Relaxed surfaces of CdCa3O4 (I4/mmm)

Miller indices refer to the conventional cell with roughly a = 4.8 Å, c = 9.5 Å. A slab's termination, or an adsorbate's site, needn't be the most stable one. Unless it was free, the lattice is the bulk crystal's, which may come from another functional.

A (001) slab (9 Ca, 3 Cd and 12 O atoms), relaxed in r2SCAN with the first 8 atoms held:
24
Lattice="4.7726 0 0 0 4.7726 0 0 0 26.9306" pbc="T T F"
O 0 0 12.299
Ca 2.386 0 12.283
Ca 0 2.386 12.283
O 2.386 2.386 12.268
Ca 0 0 14.663
O 2.386 0 14.663
O 0 2.386 14.663
Cd 2.386 2.386 14.663
O 0 0 7.551
Ca 2.386 0 7.57
Ca 0 2.386 7.57
O 2.386 2.386 7.577
Cd 0 0 9.899
O 2.386 0 9.899
O 0 2.386 9.899
Ca 2.386 2.386 9.907
O 0 0 17.004
Ca 2.386 0 17.048
Ca 0 2.386 17.048
O 2.386 2.386 17.102
Cd 0 0 19.336
O 2.386 0 19.398
O 0 2.386 19.398
Ca 2.386 2.386 19.484
